Relaxed structures: amorphous SiO2/HfO2 with an oxide layer of 75% W and 25% Mg

Each slab has the added oxide between SiO2 below and HfO2 above. Learned potentials melted, quenched and relaxed it. DFT then relaxed only its middle, for up to 12 steps.

A slab (Hf24Mg2O116Si24W6), relaxed in r2SCAN:
172
Lattice="10.5 0 0 0 10.5 0 0 0 30" pbc="T T F"
O 8.393 4.509 5.133
O 8.244 7.063 5.123
O 7.973 9.884 5.208
O 0.347 5.81 5.345
O 7.394 2.097 5.476
O 5.726 4.216 5.608
O 3.001 4.612 5.637
Si 9.213 5.822 5.66
O 9.852 1.128 5.811
Si 7.237 3.66 5.912
Si 8.248 0.815 5.984
Si 8.273 8.459 5.965
O 0.649 3.451 6.055
Si 1.443 4.853 6.148
O 4.195 2.248 6.245
Si 4.308 3.884 6.332
O 9.821 8.393 6.401
Si 0.405 1.994 6.692
O 1.873 1.411 6.942
O 1.326 9.439 7.212
Si 3.43 1.327 7.332
O 9.158 5.789 7.287
O 7.431 8.527 7.38
O 3.8 10.243 7.437
O 7.784 0.582 7.538
O 7.485 3.846 7.525
O 1.698 5.361 7.678
Si 0.031 8.687 7.804
O 4.382 4.26 7.936
O 3.086 7.684 7.999
O 10.147 2.132 8.087
Si 2.68 9.255 8.059
Si 8.338 4.94 8.383
Si 7.905 9.722 8.419
Si 1.965 6.646 8.617
O 0.535 7.417 8.675
O 9.495 9.501 8.748
O 3.798 1.893 8.804
O 7.284 5.947 9.029
Si 4.48 3.278 9.249
O 9.46 4.338 9.362
Si 9.803 2.756 9.551
O 2.343 9.62 9.611
O 5.963 2.929 9.797
O 7.165 9.69 9.871
O 2.427 6.224 10.094
O 8.431 2.299 10.346
O 0.626 2.508 10.407
O 5.077 6.158 10.415
O 3.69 3.969 10.475
Si 6.672 6.037 10.503
Si 7.108 3.054 10.931
Si 3.662 5.535 10.877
O 7.217 4.671 11.242
O 7.232 7.375 11.16
Si 2.297 9.68 11.222
Si 7.545 8.947 11.286
O 2.157 0.729 11.65
O 9.126 9.134 11.564
Si 1.128 1.99 11.869
O 1.133 8.666 11.862
O 3.562 8.937 11.891
O 6.669 2.361 12.333
O 9.734 6.708 12.384
Si 10.175 8.302 12.439
O 1.933 3.343 12.472
O 3.478 5.817 12.455
O 6.849 9.468 12.634
O 10.433 1.555 12.778
O 8.778 3.986 13.432
Hf 3.28 7.751 13.434
W 8.647 5.729 13.593
O 6.997 6.165 13.584
W 2.018 4.647 13.829
Si 6.498 1.946 13.858
O 1.643 6.42 13.941
O 5.598 0.626 14.002
O 10.105 8.602 14.046
O 4.946 8.429 14.145
Si 6.07 9.557 14.058
Mg 9.847 2.462 14.291
O 2.128 8.926 14.647
O 0.641 4.041 14.719
O 7.89 1.798 14.787
O 3.394 4.346 14.859
O 5.888 3.03 14.958
O 9.167 6.1 15.262
O 0.654 1.543 15.525
O 6.91 9.456 15.455
O 3.422 1.347 15.597
W 0.604 8.805 15.643
Mg 4.171 3.166 16.144
O 3.96 6.894 16.189
O 9.665 9.827 16.237
W 7.145 2.622 16.475
W 2.008 1.334 16.616
O 6.743 6.341 16.567
O 0.492 7.358 16.615
O 8.097 4.057 16.756
O 1.56 9.948 16.925
Hf 7.948 9.678 17.101
O 2.327 3.103 17.189
O 8.061 1.286 17.35
Hf 8.732 6.046 17.252
O 5.654 2.641 17.408
W 5.189 6.697 17.385
O 8.435 7.926 17.781
O 0.353 1.585 18.258
O 4.817 5.177 18.291
O 2.975 0.872 18.436
O 10.224 5.048 18.412
O 5.286 8.15 18.464
O 2.527 8.296 18.827
Hf 1.233 3.499 18.91
O 2.305 5.231 19.147
Hf 1.377 10.051 19.097
O 7.881 6.058 19.216
O 10.464 8.529 19.21
O 8.133 10.035 19.227
Hf 9.093 1.39 19.348
Hf 1.143 6.872 19.377
O 7.973 2.978 19.506
Hf 8.556 7.962 20.008
O 2.644 2.978 20.191
Hf 8.904 4.589 20.164
Hf 4.024 4.742 20.193
Hf 3.907 1.305 20.257
Hf 3.945 8.479 20.305
O 10.445 0.305 20.41
O 10.439 3.168 20.446
O 5.099 3.06 20.572
O 10.006 6.427 20.67
O 4.767 6.639 20.657
O 2.562 10.203 20.668
O 5.099 10.177 20.726
O 1.971 7.232 21.1
O 7.273 7.606 21.625
O 9.51 8.582 21.857
O 8.984 4.414 22.137
O 3.884 4.893 22.241
Hf 10.309 10.423 22.316
O 3.902 1.513 22.401
O 6.515 1.511 22.35
O 9.222 1.616 22.379
O 6.413 4.958 22.36
O 3.952 8.363 22.366
O 1.13 4.986 22.584
Hf 0.461 6.982 22.567
Hf 5.392 3.24 22.737
Hf 0.06 3.184 22.844
Hf 5.498 6.773 22.767
O 1.202 1.327 22.909
O 1.224 8.93 23.114
Hf 5.299 10.452 23.08
Hf 8.073 8.194 23.439
O 6.098 8.721 23.569
Hf 7.984 4.886 23.762
O 9.377 6.619 23.774
Hf 7.852 1.573 23.915
Hf 2.678 4.989 23.887
O 8.812 10.094 23.877
Hf 2.777 1.709 24.048
Hf 2.918 8.335 24.024
O 6.746 3.325 24.245
O 4.025 3.31 24.277
O 4.103 6.601 24.286
O 6.947 6.56 24.264
O 1.649 6.744 24.328
O 9.221 3.243 24.397
O 1.547 3.319 24.449
O 3.479 10.29 24.472
O 6.236 0.63 24.655

A slab (Hf24Mg2O116Si24W6), relaxed in r2SCAN:
172
Lattice="10.5 0 0 0 10.5 0 0 0 30" pbc="T T F"
O 4.413 2.258 5.197
O 3.94 5.146 5.247
O 2.058 3.404 5.386
O 4.41 7.723 5.501
O 5.436 10.142 5.588
O 2.868 0.084 5.658
Si 3.628 3.621 5.731
O 1.858 6.798 5.656
O 9.622 7.086 5.705
Si 4.308 0.776 5.946
O 0.536 1.276 5.894
O 7.02 7.79 5.863
Si 3.434 6.524 5.983
O 0.703 9.109 6.075
O 10.113 3.799 6.226
Si 5.616 8.594 6.152
Si 0.883 2.815 6.315
O 7.891 5.193 6.336
Si 0.564 7.515 6.333
Si 1.424 10.497 6.394
Si 8.194 6.815 6.457
O 8.135 2.381 7.048
Si 8.693 3.921 7
O 3.928 3.719 7.32
O 4.317 1.161 7.537
O 3.536 6.479 7.593
O 1.507 2.741 7.831
O 5.439 8.671 7.769
O 0.491 7.145 7.929
O 1.609 0.13 8.016
O 8.406 7.182 8.037
O 6.822 0.281 8.065
Si 7.302 1.797 8.332
Si 4.563 2.6 8.274
O 6.127 2.892 8.372
O 8.848 4.271 8.56
Si 1.221 1.483 8.818
Si 6.03 9.64 8.919
O 10.135 1.557 9.011
Si 9.74 7.282 8.976
Si 3.635 6.521 9.173
O 5.216 6.532 9.631
O 9.841 8.744 9.674
O 4.097 2.641 9.795
O 2.761 7.751 9.818
O 7.818 1.708 9.879
O 3.011 5.192 9.874
O 4.843 10.167 9.916
O 7.055 8.949 9.962
Si 8.822 4.692 10.119
O 9.684 6.097 10.111
O 1.865 1.564 10.299
Si 9.345 1.801 10.396
O 7.288 4.994 10.588
O 9.474 3.375 10.905
Si 6.009 5.932 10.936
Si 3.163 2.221 11.021
Si 9.986 9.356 11.177
O 9.836 0.505 11.284
Si 2.362 7.953 11.398
Si 3.241 5.086 11.486
Si 4.546 10.125 11.516
Si 7.114 8.678 11.563
O 0.926 8.715 11.668
O 4.85 5.167 11.792
O 6.548 7.192 11.806
O 3.911 1.075 11.915
O 2.788 3.558 11.885
O 3.545 8.937 11.942
O 8.658 8.872 12.008
O 2.495 6.444 12.079
O 6.024 9.781 12.266
O 8.959 6.113 13.335
O 7.278 8.223 14.307
O 0.575 0.412 14.425
Mg 6.509 10.056 14.41
O 6.385 5.511 14.479
W 7.873 6.567 14.583
O 3.052 10.008 14.571
O 8.287 0.193 14.74
O 5.548 1.358 14.687
O 3.135 4.508 15.066
Mg 2.149 1.249 15.193
O 3.913 7.301 15.293
W 9.822 10.291 15.499
Hf 4.783 5.454 15.736
O 1.272 2.889 15.87
O 10.123 8.552 15.923
W 3.726 9.008 15.855
O 5.39 9.566 16.018
O 8.688 6.407 16.177
W 5.294 1.787 16.377
O 5.421 3.553 16.354
O 0.695 5.698 16.402
W 1.916 4.412 16.515
O 3.517 1.266 16.657
O 9.968 0.679 17.003
O 6.693 1.075 17.19
O 6.197 5.994 17.229
O 3.451 5.509 17.273
O 2.785 9.323 17.344
Hf 10.121 7.188 17.538
O 1.923 3.937 18.317
O 0.112 8.873 18.526
O 4.772 1.991 18.721
O 8.222 7.093 18.709
Hf 3.18 0.532 18.82
O 1.296 6.714 18.829
O 1.292 1.334 18.893
O 8.173 9.815 18.876
O 4.945 9.983 18.892
O 8.408 1.819 19.033
W 6.544 6.085 18.981
O 4.815 7.204 18.957
Hf 9.936 0.401 19.139
Hf 6.642 0.579 19.271
Hf 3.102 5.769 19.277
O 7.495 4.609 19.411
O 5.076 4.855 19.526
O 10.232 4.19 20.054
O 2.787 9.521 20.141
Hf 1.288 2.997 20.227
Hf 1.093 8.205 20.313
Hf 4.66 3.087 20.402
Hf 8.587 3.211 20.398
Hf 8.357 8.433 20.404
Hf 4.695 8.597 20.379
O 2.894 4.261 20.62
O 3.13 1.704 20.72
O 6.596 7.004 20.735
O 6.478 2.034 20.802
O 3.008 7.099 20.848
O 6.538 9.599 20.754
O 10.041 9.654 20.753
O 10.124 1.771 20.86
O 9.952 7.103 20.883
O 1.278 2.961 22.482
O 4.779 2.959 22.48
O 8.279 2.959 22.48
O 1.278 8.212 22.49
O 4.777 8.21 22.485
O 8.283 8.208 22.488
O 1.28 0.434 22.679
O 4.781 0.433 22.677
O 8.284 0.432 22.68
O 1.28 5.686 22.682
O 4.779 5.685 22.681
O 8.282 5.683 22.68
Hf 3.031 1.548 22.965
Hf 6.533 1.546 22.964
Hf 10.032 1.548 22.967
Hf 3.03 6.8 22.973
Hf 6.531 6.797 22.971
Hf 10.03 6.8 22.974
Hf 1.279 4.212 24.068
Hf 4.78 4.21 24.066
Hf 8.28 4.21 24.066
Hf 1.28 9.464 24.072
Hf 4.781 9.463 24.069
Hf 8.283 9.462 24.071
O 3.032 2.917 24.436
O 6.53 2.917 24.434
O 10.027 2.916 24.439
O 3.036 8.168 24.445
O 6.528 8.169 24.439
O 10.028 8.166 24.448
O 3.03 0.11 24.492
O 6.532 0.11 24.491
O 10.033 0.108 24.495
O 3.029 5.358 24.496
O 6.53 5.358 24.494
O 10.03 5.357 24.496

A slab (Hf24Mg2O116Si24W6), relaxed in r2SCAN:
172
Lattice="10.5 0 0 0 10.5 0 0 0 30" pbc="T T F"
O 0.461 9.756 5.157
O 0.655 1.933 5.263
O 9.621 7.134 5.352
O 3.019 0.403 5.59
O 9.746 4.379 5.656
Si 1.363 0.512 5.766
O 8.379 9.39 5.841
Si 9.87 8.713 5.851
Si 10.28 2.947 6.247
Si 9.252 5.818 6.3
O 5.738 10.232 6.27
Si 4.124 10.233 6.647
O 7.651 5.815 6.706
O 3.642 8.702 6.708
O 8.962 2.128 6.785
O 4.944 6.432 6.784
Si 7.14 9.61 6.898
O 2.16 6.698 7.247
O 0.056 8.493 7.304
O 1.25 0.537 7.383
Si 3.674 7.267 7.419
Si 6.43 6.566 7.498
O 0.745 3.134 7.563
O 6.796 8.162 7.561
O 10.139 5.967 7.657
Si 0.728 7.141 7.899
O 7.773 0.113 8.011
O 4.055 0.388 8.141
Si 8.644 1.46 8.237
Si 0.999 1.764 8.42
O 10.062 1.307 9.048
O 6.143 5.999 9.02
O 3.961 7.389 9.014
O 7.824 2.53 9.144
O 2.311 1.966 9.321
O 0.792 7.436 9.497
Si 3.385 0.754 9.569
Si 5.019 6.64 10.003
O 2.526 9.972 10.095
O 9.572 9.359 10.488
Si 7.879 2.295 10.741
O 4.35 1.168 10.819
Si 10.493 8.034 10.77
O 7.674 0.685 10.918
O 5.84 7.718 10.851
O 4.3 5.622 11.06
O 9.329 2.655 11.439
O 6.698 3.136 11.422
O 9.533 6.885 11.378
O 0.95 0.96 11.503
Si 1.823 10.087 11.565
Si 8.664 10.12 11.609
O 1.076 8.667 11.834
Si 6.238 8.476 12.18
O 7.803 8.91 12.232
O 5.376 9.777 12.302
Si 4.399 0.534 12.357
Si 10.336 1.757 12.359
O 7.944 5.018 12.558
Si 3.998 5.262 12.619
Si 9.234 5.987 12.699
O 2.93 10.419 12.68
O 9.426 0.447 12.818
O 2.775 4.115 12.83
O 0.145 5.202 12.841
Si 6.874 3.828 12.89
O 5.296 4.383 13.23
O 0.598 2.74 13.425
Si 1.241 4.257 13.534
O 3.543 6.5 13.522
O 6.209 7.525 13.502
O 4.876 1.47 13.564
O 7.329 2.663 13.915
O 8.891 6.957 13.956
Mg 4.025 2.955 14.398
O 7.115 9.86 14.581
W 7.556 8.107 14.72
O 1.612 5.003 14.943
O 3.15 8.957 15
Hf 6.709 1.235 15.226
O 7.25 5.016 15.193
Hf 2.935 6.84 15.44
O 9.195 8.776 15.65
O 2.641 2.792 15.737
O 4.431 5.426 15.826
O 5.56 2.895 15.97
O 6.801 7.529 16.126
O 1.185 7.749 16.129
O 5.103 0.166 16.236
W 5.976 4.644 16.268
O 10.424 3.456 16.479
O 8.047 1.135 16.639
W 3.695 9.607 16.6
W 1.576 3.805 16.761
O 3.982 7.805 16.928
O 2.195 0.103 17.017
W 10.186 8.104 16.981
O 2.005 5.566 17.334
O 9.204 6.62 17.252
O 6.507 4.987 17.942
O 10.056 9.633 17.973
O 1.826 3.013 18.422
Hf 8.75 0.676 18.453
O 3.898 9.804 18.655
Hf 2.226 0.861 18.94
O 0.37 7.439 18.936
O 7.154 10.109 18.912
O 3.984 1.819 19.137
O 7.413 2.307 19.061
O 3.886 4.745 19.104
O 0.089 1.452 19.195
O 7.244 7.244 19.184
Mg 5.474 0.566 19.329
Hf 9.072 6.182 19.271
O 3.807 7.137 19.293
Hf 2.105 5.862 19.438
O 0.068 4.829 19.462
Hf 5.511 6.009 19.507
O 8.006 4.736 20.201
O 1.927 9.806 20.29
Hf 0.464 3.083 20.435
Hf 3.825 3.286 20.5
Hf 3.749 8.687 20.509
Hf 7.235 8.784 20.515
O 9.086 9.799 20.526
W 7.265 3.145 20.638
Hf 0.241 8.707 20.6
O 5.681 4.363 20.741
O 2.109 4.422 20.841
O 5.448 9.73 20.797
O 2.111 1.926 20.957
O 5.752 1.984 21.036
O 9.19 7.223 21
O 1.973 7.279 21.028
O 8.987 2.398 21.081
O 5.58 7.234 21.099
O 0.326 3.173 22.679
O 3.824 3.174 22.677
O 7.325 3.175 22.677
O 0.329 8.425 22.673
O 3.827 8.424 22.674
O 7.329 8.426 22.674
O 0.326 0.646 22.873
O 3.826 0.647 22.869
O 7.328 0.649 22.871
O 0.323 5.897 22.873
O 3.827 5.898 22.872
O 7.324 5.897 22.872
Hf 2.075 1.761 23.161
Hf 5.577 1.762 23.159
Hf 9.078 1.762 23.162
Hf 2.075 7.011 23.157
Hf 5.576 7.013 23.158
Hf 9.073 7.011 23.159
Hf 0.325 4.425 24.263
Hf 3.825 4.425 24.261
Hf 7.323 4.425 24.261
Hf 0.326 9.673 24.26
Hf 3.826 9.675 24.259
Hf 7.327 9.676 24.259
O 2.076 3.129 24.634
O 5.575 3.129 24.631
O 9.077 3.13 24.634
O 2.075 8.379 24.628
O 5.578 8.381 24.629
O 9.076 8.38 24.63
O 2.076 0.32 24.687
O 5.575 0.321 24.683
O 9.075 0.322 24.688
O 2.075 5.571 24.684
O 5.575 5.571 24.686
O 9.072 5.571 24.687

A slab (Hf24Mg2O116Si24W6), relaxed in r2SCAN:
172
Lattice="10.5 0 0 0 10.5 0 0 0 30" pbc="T T F"
O 3.448 8.718 5.143
O 0.634 7.739 5.298
O 6.03 9.548 5.273
O 8.596 8.468 5.631
O 4.009 0.845 5.739
O 7.993 0.663 5.904
Si 2.166 7.961 5.869
Si 4.506 9.771 5.854
O 9.42 3.087 6.023
Si 7.485 9.611 6.045
O 9.349 5.873 6.114
O 2.666 6.396 6.095
O 3.148 3.468 6.206
Si 9.773 7.464 6.187
O 10.472 0.589 6.289
Si 9.185 1.55 6.582
Si 3.411 1.947 6.802
Si 9.834 4.478 6.828
Si 2.521 4.906 6.803
O 0.948 4.583 6.977
O 1.863 9.152 6.983
Si 1.078 0.036 7.344
O 2.069 1.305 7.46
O 4.611 9.432 7.452
O 7.209 9.273 7.608
O 10.144 7.732 7.764
O 4.399 2.02 8.099
O 8.902 1.745 8.182
O 3.348 5.159 8.16
O 9.188 4.302 8.316
Si 5.838 8.989 8.406
O 0.243 10.16 8.684
O 5.655 7.423 8.795
Si 0.21 8.558 9.137
Si 8.953 3.01 9.224
O 1.794 8.203 9.625
Si 4.062 1.902 9.691
Si 3.084 4.752 9.701
O 5.97 9.809 9.74
O 3.24 3.214 10.099
O 1.523 5.056 10.09
O 10.289 2.994 10.153
O 7.752 3.613 10.21
Si 5.264 6.754 10.237
O 3.081 0.758 10.305
O 4.379 5.409 10.388
O 9.767 8.304 10.376
O 5.469 1.721 10.484
O 6.761 6.179 10.786
Si 6.199 0.328 10.906
Si 0.301 4.366 10.882
O 4.198 7.799 10.927
Si 7.851 4.998 11.088
O 9.497 5.432 11.061
Si 2.545 8.051 11.107
O 7.717 0.638 11.336
Si 2.593 0.535 11.849
Mg 10.365 7.376 11.885
O 1.734 7 11.981
O 2.446 9.454 11.974
O 5.544 10.092 12.214
O 1.195 1.257 12.266
O 0.681 3.865 12.379
O 9.171 2.172 12.689
O 7.661 4.664 12.673
Si 7.979 1.075 12.892
O 3.688 1.165 12.923
Si 0.257 2.385 12.921
Si 5.146 0.633 13.378
O 6.446 1.651 13.443
O 9.987 7.804 13.908
O 8.4 10.486 13.945
Si 7.668 4.637 14.253
O 0.432 2.463 14.557
O 6.091 4.577 14.69
O 4.981 10.274 14.803
O 8.57 3.504 14.948
O 8.172 6.069 14.898
O 3.985 2.616 15.122
O 0.207 5.378 15.385
W 9.743 6.913 15.38
W 4.554 4.147 15.582
O 3.217 5.36 15.584
Mg 8.749 0.006 15.757
O 0.135 9.935 15.859
W 10.098 3.136 16.113
O 1.175 7.483 16.271
O 2.888 9.733 16.394
W 5.236 9.894 16.571
O 6.977 10.086 16.576
O 1.238 3.647 16.833
O 9.568 1.574 16.876
O 9.205 7.758 16.914
Hf 1.723 5.622 16.964
W 1.311 9.34 16.991
O 4.898 8.207 17.118
O 4.956 4.024 17.291
O 9.243 4.257 17.257
O 4.595 0.816 17.51
O 0.956 0.104 18.408
O 3.041 5.884 18.55
O 1.06 8.282 18.642
O 0.445 5.798 18.749
O 3.224 2.396 19.048
O 8.347 2.564 19.018
O 8.376 6.022 19.016
O 8.816 9.576 18.998
O 5.776 9.683 19.046
O 0.362 2.663 19.147
O 5.541 6.056 19.117
Hf 9.546 7.659 19.083
O 3.369 9.69 19.111
Hf 9.631 0.98 19.172
O 5.58 2.4 19.214
Hf 4.511 7.851 19.227
Hf 4.425 4.269 19.278
Hf 9.492 4.277 19.299
W 4.322 0.865 19.469
Hf 1.67 9.489 20.331
Hf 1.712 6.06 20.391
Hf 1.737 2.593 20.522
Hf 7.005 6.062 20.527
O 2.937 7.709 20.547
Hf 7.186 9.543 20.507
Hf 7.056 2.562 20.56
O 2.87 4.351 20.616
O 8.167 7.797 20.685
O 2.923 0.793 20.787
O 8.134 0.811 20.754
O 8.104 4.308 20.832
O 0.359 0.687 20.881
O 5.6 4.281 20.95
O 0.327 7.758 20.879
O 5.655 7.866 20.92
O 5.498 0.726 20.961
O 0.356 4.389 20.969
O 1.492 2.549 22.61
O 6.742 2.539 22.611
O 1.494 6.038 22.605
O 6.743 6.041 22.608
O 1.494 9.541 22.609
O 6.744 9.535 22.61
O 4.216 2.539 22.803
O 9.465 2.544 22.801
O 4.218 6.039 22.801
O 9.468 6.041 22.798
O 4.218 9.538 22.801
O 9.47 9.544 22.803
Hf 0.082 0.794 23.093
Hf 5.333 0.788 23.094
Hf 0.085 4.293 23.091
Hf 5.333 4.29 23.093
Hf 0.085 7.79 23.089
Hf 5.336 7.788 23.094
Hf 2.748 2.54 24.192
Hf 7.998 2.541 24.194
Hf 2.749 6.038 24.189
Hf 8.002 6.039 24.191
Hf 2.749 9.537 24.191
Hf 8 9.539 24.192
O 1.456 0.796 24.563
O 3.896 0.787 24.616
O 6.705 0.789 24.564
O 9.146 0.792 24.619
O 1.457 4.296 24.567
O 3.898 4.289 24.617
O 6.708 4.293 24.564
O 9.149 4.291 24.617
O 1.458 7.79 24.561
O 3.898 7.788 24.617
O 6.708 7.79 24.567
O 9.15 7.789 24.613

A slab (Hf24Mg2O116Si24W6), relaxed in r2SCAN:
172
Lattice="10.5 0 0 0 10.5 0 0 0 30" pbc="T T F"
O 6.463 9.793 5.203
O 0.962 0.732 5.257
O 8.982 10.395 5.264
O 8.366 7.775 5.441
O 3.79 0.089 5.485
O 9.45 2.54 5.505
O 7.145 3.904 5.584
O 9.337 5.275 5.814
Si 7.912 9.303 5.782
Si 9.97 1.032 5.865
O 4.889 5.607 5.887
O 4.597 8.189 5.932
Si 5.062 9.721 6.041
Si 2.286 0.317 6.121
O 4.737 3.018 6.127
Si 8.681 3.822 6.152
Si 5.747 4.28 6.319
Si 9.066 6.73 6.496
Si 4.341 6.861 6.792
O 0.046 7.358 6.826
O 1.889 9.407 6.833
O 2.49 1.681 6.995
O 2.732 6.909 7.138
Si 3.699 2.698 7.317
Si 1.471 7.931 7.39
O 7.829 9.237 7.416
O 9.979 0.842 7.48
O 5.452 10.163 7.581
O 8.748 3.639 7.772
O 8.011 6.479 7.756
O 3.157 4.156 7.857
O 6.177 4.528 7.87
O 5.326 6.929 8.102
O 4.516 2.015 8.536
O 0.675 4.201 8.496
Si 6.609 5.971 8.477
Si 6.807 9.943 8.471
O 7.724 0.692 8.972
Si 9.361 0.743 8.979
Si 9.749 3.646 9.028
O 1.242 8.098 8.968
Si 2.162 4.163 9.14
O 9.791 2.151 9.678
O 9.883 9.884 9.712
O 6.073 9.352 9.821
O 2.533 2.799 9.989
O 6.851 6.044 10.044
Si 4.064 2.197 10.093
O 9.316 4.752 10.094
O 2.399 5.412 10.14
Si 0.316 8.626 10.173
O 4.199 0.708 10.673
O 9.966 7.332 10.726
Si 5.087 9.913 11.009
O 4.918 3.178 11.08
Si 9.745 5.79 11.256
O 1.337 9.183 11.281
Si 6.964 6.178 11.639
O 3.999 8.882 11.612
Si 2.159 5.524 11.76
O 0.572 5.232 12.003
O 6.955 7.756 12.056
O 5.685 5.443 12.24
O 8.418 5.725 12.192
Si 2.514 8.601 12.225
O 6.162 10.277 12.19
O 2.44 7 12.288
Si 4.753 4.12 12.412
O 3.175 4.515 12.506
W 7.119 9.119 13.293
O 8.541 10.037 13.379
O 2.182 9.22 13.68
O 5.272 3.469 13.799
O 8.11 7.751 14.576
O 5.821 9.127 14.585
Si 1.739 8.665 15.144
O 4.535 5.718 15.155
O 0.279 7.916 15.178
W 5.41 4.24 15.574
O 2.905 7.768 15.678
O 6.754 0.694 15.756
O 7.244 4.147 15.884
W 9.116 7.791 16.054
O 1.454 9.889 16.184
W 5.559 9.917 16.33
O 3.995 0.201 16.422
O 4.366 3.127 16.399
O 8.991 9.478 16.628
O 9.636 5.982 16.663
O 1.959 1.937 16.886
O 2.232 5.257 16.901
O 5.214 8.172 16.877
Hf 3.725 6.63 17.049
O 7.65 7.286 17.186
Hf 8.092 0.924 17.339
O 9.579 2.09 17.333
O 5.59 5.308 17.37
Mg 2.74 3.518 17.526
Hf 7.799 5.23 17.53
W 2.219 0.323 17.573
O 6.536 9.916 17.916
O 6.34 2.13 18.164
Hf 0.799 5.869 18.263
O 2.275 7.196 18.418
Hf 6.386 7.876 18.74
O 9.976 7.383 18.779
O 2.969 9.617 18.754
O 0.915 0.555 18.867
O 3.615 1.366 18.879
O 8.88 4.118 18.855
O 1.103 3.933 18.983
O 4.598 7.138 19.13
O 3.824 3.914 19.155
O 8.637 0.721 19.255
Hf 10.221 2.322 19.302
O 7.082 5.985 19.396
W 5.14 2.268 19.527
Mg 5.138 5.309 19.696
O 6.124 3.714 20.325
O 6.782 8.848 20.333
O 1.285 6.139 20.438
Hf 2.96 7.562 20.436
O 5.927 1.016 20.507
Hf 2.399 0.223 20.624
O 1.331 2.13 20.736
Hf 2.44 3.907 20.721
Hf 8.026 4.359 20.7
Hf 10.249 7.617 20.681
O 1.351 8.922 20.719
Hf 7.675 10.48 20.805
O 9.061 2.607 21.024
O 3.851 2.402 21.195
O 3.781 5.717 21.162
O 9.206 5.871 21.227
O 3.813 9.334 21.203
O 9.262 9.312 21.238
O 2.614 0.556 22.84
O 7.867 0.562 22.825
O 2.615 4.045 22.846
O 7.867 4.057 22.826
O 2.617 7.543 22.839
O 7.869 7.555 22.823
O 5.137 0.557 23.023
O 10.392 0.558 23.035
O 5.139 4.056 23.029
O 10.392 4.056 23.038
O 5.141 7.554 23.019
O 10.395 7.558 23.03
Hf 4.019 2.305 23.325
Hf 9.276 2.308 23.317
Hf 4.022 5.804 23.324
Hf 9.278 5.808 23.313
Hf 4.024 9.304 23.317
Hf 9.279 9.307 23.314
Hf 1.359 0.553 24.426
Hf 6.608 0.558 24.408
Hf 1.357 4.053 24.43
Hf 6.611 4.058 24.41
Hf 1.359 7.553 24.424
Hf 6.61 7.557 24.405
O 2.651 2.298 24.803
O 5.459 2.307 24.845
O 7.898 2.311 24.782
O 2.65 5.802 24.799
O 5.46 5.811 24.845
O 7.899 5.811 24.777
O 2.651 9.299 24.787
O 5.459 9.307 24.838
O 7.898 9.308 24.775
O 0.207 2.305 24.854
O 0.207 5.808 24.851
O 0.208 9.305 24.852
